Relaxed structures: I41/amd YSi2(001) on Pm-3m LaPd3(100)

9 cells of YSi2(001) on 8 of LaPd3(100), with [100] along [011]; the film is strained by −0.2% and −0.2% in the plane and +0.4% along its normal. The learned potential PET-MAD placed the film on the substrate, for up to three pairs of terminations. DFT then relaxed up to 6 Å on each side of the interface, with the rest of the substrate held and the rest of the film rigid, and the same atoms of each slab alone.

The interface (24 La, 72 Pd, 72 Si and 36 Y atoms), relaxed in r2SCAN+rVV10:
204
Lattice="8.3675 8.3675 0 -8.3675 8.3675 0 0 0 38.4" pbc="T T F"
La 0 0.001 6.501
La -4.183 4.184 6.501
La 0 4.184 6.501
La 4.184 4.184 6.501
La -4.183 8.368 6.501
La 0 8.368 6.501
La 4.184 8.368 6.501
La 0 12.552 6.501
Pd -2.092 6.271 6.884
Pd 2.091 6.271 6.884
Pd -6.276 10.455 6.884
Pd -2.092 10.455 6.884
Pd 2.091 10.455 6.884
Pd 6.275 10.455 6.884
Pd -2.092 14.639 6.884
Pd 2.091 14.639 6.884
Pd 0.001 2.091 8.706
Pd -2.092 4.181 8.705
Pd 2.091 4.181 8.705
Pd -4.182 6.275 8.706
Pd 0.001 6.275 8.706
Pd 4.185 6.275 8.706
Pd -6.276 8.364 8.705
Pd -2.092 8.364 8.705
Pd 2.091 8.364 8.705
Pd 6.275 8.364 8.705
Pd -4.182 10.459 8.706
Pd 0.001 10.459 8.706
Pd 4.185 10.459 8.706
Pd -2.092 12.548 8.705
Pd 2.091 12.548 8.705
Pd 0.001 14.643 8.706
Pd 2.089 2.091 10.82
La -0.005 4.182 10.836
La 4.179 4.182 10.836
Pd -2.095 6.274 10.82
Pd 2.089 6.274 10.82
Pd 6.273 6.274 10.82
La -4.189 8.366 10.836
La -0.005 8.366 10.836
La 4.179 8.366 10.836
La 8.362 8.366 10.836
Pd -2.095 10.458 10.82
Pd 2.089 10.458 10.82
Pd 6.273 10.458 10.82
La -0.005 12.55 10.836
La 4.179 12.55 10.836
Pd 2.089 14.642 10.82
Pd 2.044 4.181 12.82
Pd 4.185 6.319 12.82
Pd -4.188 10.414 12.819
Pd -2.051 12.554 12.82
Pd -0.1 2.113 12.912
Pd -0.099 6.254 12.908
Pd -6.257 8.269 12.912
Pd -2.114 8.268 12.908
Pd 2.109 8.465 12.91
Pd 6.253 8.466 12.911
Pd 0.098 10.478 12.909
Pd 0.098 14.623 12.912
Pd -2.126 4.181 12.985
Pd -4.189 6.243 12.986
Pd 4.182 10.491 12.986
Pd 2.121 12.552 12.987
Pd 2.088 2.089 14.494
Pd 2.089 6.277 14.485
Pd 6.279 6.28 14.495
Pd -2.09 10.456 14.483
Pd -2.076 6.292 14.946
Pd -2.074 2.074 14.961
La 4.184 4.184 15.006
Pd -6.297 6.297 14.967
Pd 2.072 10.44 14.957
La 0.001 0.005 15.165
La -4.185 4.184 15.244
La -0.098 4.188 15.25
La -4.179 8.271 15.246
La -0.001 8.365 15.166
La 4.183 8.465 15.242
La 0.097 12.55 15.239
Si 2.001 6.377 16.754
Si -6.375 10.357 16.767
Si -1.987 10.365 16.752
Si -1.978 14.755 16.767
Pd -2.775 2.79 17.592
Pd -5.572 5.587 17.595
Pd -2.768 5.595 17.584
Pd 2.788 11.151 17.588
Pd 2.152 4.188 17.684
Pd 4.192 6.231 17.684
Pd -6.146 8.26 17.746
Pd 2.195 8.468 17.744
Pd 6.164 8.484 17.746
Pd -4.175 10.513 17.683
Pd 0.105 10.557 17.74
Pd -2.132 12.555 17.683
Pd 0.122 14.527 17.739
Pd -0.1 2.219 17.755
Pd -0.083 6.185 17.756
Pd -2.177 8.28 17.752
Si -1.158 4.205 18.682
Si -4.158 7.209 18.678
Si 4.178 9.535 18.677
Si 1.169 12.54 18.674
Si -4.174 12.556 18.991
Y -4.175 4.19 20.012
Y -1.405 1.418 20.234
Y -6.947 6.961 20.23
Y -1.39 6.975 20.246
Y 1.406 9.771 20.241
Y 1.379 4.184 20.362
Y 4.199 7.003 20.362
Y -4.18 9.745 20.362
Y -1.362 12.564 20.361
Si -1.419 4.198 21.159
Si -4.167 6.947 21.157
Si 1.4 6.984 21.24
Si -6.982 9.751 21.171
Si -1.381 9.765 21.239
Si 4.183 9.801 21.156
Si 1.436 12.549 21.154
Si -1.368 15.364 21.173
Si -4.175 12.558 21.337
Si -2.812 2.826 22.478
Si -5.54 5.554 22.477
Si -0.027 5.59 22.512
Si -2.776 8.338 22.512
Si -8.358 8.374 22.496
Si 2.794 8.411 22.512
Si -5.599 11.134 22.535
Si 0.046 11.159 22.511
Si -2.751 13.981 22.535
Y -0.018 2.792 23.687
Y -2.793 5.573 23.705
Y 2.793 5.59 23.728
Y -5.574 8.347 23.686
Y 0.009 8.374 23.73
Y 5.591 8.4 23.687
Y -2.776 11.159 23.728
Y 2.81 11.176 23.705
Y 0.035 13.956 23.687
Si -2.782 2.794 24.86
Si -5.571 5.583 24.86
Si 0.007 5.583 24.86
Si -8.361 8.373 24.86
Si -2.782 8.373 24.86
Si 2.796 8.373 24.86
Si -5.572 11.162 24.86
Si 0.007 11.162 24.86
Si -2.782 13.951 24.86
Si -1.38 1.409 26.122
Si -4.169 4.198 26.122
Si 1.409 4.198 26.122
Si -6.958 6.987 26.122
Si -1.38 6.987 26.122
Si 4.198 6.987 26.122
Si -4.169 9.776 26.122
Si 1.409 9.776 26.122
Si -1.38 12.565 26.122
Y 1.408 1.408 27.239
Y -1.381 4.197 27.239
Y 4.197 4.197 27.239
Y -4.171 6.986 27.239
Y 1.408 6.986 27.239
Y 6.986 6.986 27.239
Y -1.382 9.775 27.239
Y 4.197 9.775 27.239
Y 1.408 12.564 27.239
Si -1.38 1.406 28.434
Si -4.169 4.195 28.434
Si 1.409 4.195 28.434
Si -6.958 6.984 28.434
Si -1.38 6.984 28.434
Si 4.198 6.984 28.434
Si -4.169 9.774 28.434
Si 1.409 9.774 28.434
Si -1.38 12.563 28.434
Si 0.009 2.806 29.689
Si -2.78 5.595 29.689
Si 2.799 5.595 29.689
Si -5.569 8.384 29.689
Si 0.009 8.384 29.689
Si 5.588 8.384 29.689
Si -2.78 11.173 29.689
Si 2.799 11.173 29.689
Si 0.009 13.962 29.689
Y 0.013 0.012 30.883
Y -2.776 2.801 30.883
Y 2.802 2.801 30.883
Y -5.565 5.59 30.883
Y 0.013 5.59 30.883
Y 5.591 5.59 30.883
Y -2.776 8.379 30.883
Y 2.802 8.379 30.883
Y 0.013 11.168 30.883
Si 0.01 2.797 31.978
Si -2.779 5.586 31.978
Si 2.8 5.586 31.978
Si -5.568 8.375 31.978
Si 0.01 8.375 31.978
Si 5.589 8.375 31.978
Si -2.779 11.164 31.978
Si 2.8 11.164 31.978
Si 0.01 13.954 31.978

The strained slab of I41/amd YSi2(001) alone (72 Si and 36 Y atoms), relaxed in r2SCAN+rVV10:
108
Lattice="8.3675 8.3675 0 -8.3675 8.3675 0 0 0 26.88" pbc="T T F"
Si 1.405 1.404 7
Si -1.384 4.193 7
Si 4.194 4.193 7
Si -4.173 6.982 7
Si 1.405 6.982 7
Si 6.984 6.982 7
Si -1.384 9.771 7
Si 4.194 9.771 7
Si 1.405 12.561 7
Y -1.384 1.405 8.112
Y -4.173 4.195 8.112
Y 1.405 4.195 8.112
Y -6.962 6.984 8.112
Y -1.384 6.984 8.112
Y 4.194 6.984 8.112
Y -4.173 9.773 8.112
Y 1.405 9.773 8.112
Y -1.384 12.562 8.112
Si 1.404 1.407 9.273
Si -1.385 4.196 9.273
Si 4.193 4.196 9.273
Si -4.174 6.985 9.273
Si 1.404 6.985 9.273
Si 6.982 6.985 9.273
Si -1.385 9.774 9.273
Si 4.193 9.774 9.273
Si 1.404 12.564 9.273
Si -2.776 2.798 10.502
Si -5.565 5.587 10.502
Si 0.013 5.587 10.502
Si -8.354 8.377 10.502
Si -2.776 8.377 10.502
Si 2.803 8.377 10.502
Si -5.565 11.166 10.502
Si 0.013 11.166 10.502
Si -2.776 13.955 10.502
Y 0.013 2.798 11.692
Y -2.776 5.587 11.692
Y 2.802 5.587 11.692
Y -5.566 8.376 11.692
Y 0.013 8.376 11.692
Y 5.591 8.376 11.692
Y -2.776 11.165 11.692
Y 2.802 11.165 11.692
Y 0.013 13.954 11.692
Si -2.779 2.796 12.805
Si -5.568 5.585 12.805
Si 0.01 5.585 12.805
Si -8.357 8.375 12.805
Si -2.779 8.375 12.805
Si 2.8 8.375 12.805
Si -5.568 11.164 12.805
Si 0.01 11.164 12.805
Si -2.779 13.953 12.805
Si -1.377 1.411 14.067
Si -4.166 4.2 14.067
Si 1.413 4.2 14.067
Si -6.955 6.989 14.067
Si -1.377 6.989 14.067
Si 4.202 6.989 14.067
Si -4.166 9.778 14.067
Si 1.413 9.778 14.067
Si -1.377 12.567 14.067
Y 1.411 1.41 15.184
Y -1.378 4.199 15.184
Y 4.2 4.199 15.184
Y -4.167 6.988 15.184
Y 1.411 6.988 15.184
Y 6.989 6.988 15.184
Y -1.378 9.777 15.184
Y 4.2 9.777 15.184
Y 1.411 12.566 15.184
Si -1.377 1.408 16.379
Si -4.166 4.197 16.379
Si 1.413 4.197 16.379
Si -6.955 6.987 16.379
Si -1.377 6.987 16.379
Si 4.202 6.987 16.379
Si -4.166 9.776 16.379
Si 1.413 9.776 16.379
Si -1.377 12.565 16.379
Si 0.013 2.808 17.634
Si -2.776 5.597 17.634
Si 2.802 5.597 17.634
Si -5.565 8.386 17.634
Si 0.013 8.386 17.634
Si 5.591 8.386 17.634
Si -2.776 11.175 17.634
Si 2.802 11.175 17.634
Si 0.013 13.964 17.634
Y -2.773 2.803 18.827
Y -5.562 5.592 18.827
Y 0.016 5.592 18.827
Y -8.351 8.381 18.827
Y -2.773 8.381 18.827
Y 2.806 8.381 18.827
Y -5.562 11.17 18.827
Y 0.017 11.17 18.827
Y -2.773 13.96 18.827
Si 0.014 2.799 19.922
Si -2.775 5.588 19.922
Si 2.803 5.588 19.922
Si -5.564 8.377 19.922
Si 0.014 8.377 19.922
Si 5.592 8.377 19.922
Si -2.775 11.166 19.922
Si 2.803 11.166 19.922
Si 0.014 13.956 19.922
